Relaxed point defects in SiGe3Mg8O16 (P-4m2)

Each is one defect in a periodic cell, named by the atoms that it adds and removes. Nearby atoms may have rearranged, and its site needn't be the most stable one. Unless it was free, the lattice is the bulk crystal's, which may come from another functional.

One interstitial H atom (Ge6HMg16O32Si2, net moment 1 μB), relaxed in r2SCAN with the lattice free:
57
Lattice="5.8101 -5.8804 -0.051 0 5.8083 -8.2243 11.6204 11.6164 -16.4487" pbc="T T T"
O 14.522 13.034 -23.665
O 11.621 16.069 -23.709
Mg 13.099 14.519 -23.615
O 13.067 11.575 -21.603
O 14.482 10.08 -19.547
O 11.621 10.281 -19.518
Mg 10.164 11.65 -19.524
Mg 13.079 11.65 -19.524
O 11.621 13.071 -19.53
Ge 11.621 8.985 -18.295
Mg 14.488 7.226 -17.496
O 10.106 8.796 -17.377
O 13.137 8.796 -17.377
Mg 8.668 10.197 -17.438
O 7.172 11.643 -17.432
O 10.248 11.638 -17.394
Si 11.621 5.765 -16.503
O 11.621 7.135 -15.528
O 5.811 10.264 -15.497
O 8.721 7.225 -15.441
Mg 10.144 8.711 -15.391
O 8.666 10.161 -15.409
Ge 14.487 5.744 -14.453
Mg 11.621 4.3 -13.392
O 10.176 5.766 -13.378
Mg 11.621 7.21 -13.397
O 4.39 8.686 -13.37
O 7.233 8.686 -13.37
O 10.15 8.682 -13.358
Ge 2.942 8.697 -12.324
Ge 8.68 8.697 -12.324
O 5.811 6.79 -11.656
Mg 7.299 5.64 -11.376
O 8.76 4.272 -11.322
O 2.951 7.242 -11.284
O 8.671 7.242 -11.284
H 5.812 7.587 -11.09
Mg 8.755 1.418 -9.271
O 4.354 2.862 -9.28
O 7.269 2.862 -9.28
Mg 2.954 4.389 -9.213
O 1.375 5.83 -9.169
O 4.45 5.835 -9.208
Si 5.811 -0.045 -8.262
O 5.811 1.336 -7.32
Mg 4.376 2.887 -7.232
Mg 7.247 2.887 -7.232
O 2.957 4.353 -7.185
Ge 8.756 -0.064 -6.229
Mg 5.811 1.317 -5.308
Mg 5.811 -1.533 -5.197
O 4.316 -0.121 -5.234
O 7.307 -0.121 -5.234
O 1.472 2.874 -5.133
Mg 4.323 -0.168 -3.152
O 5.811 -1.594 -3.137
Ge 5.811 -2.996 -2.076
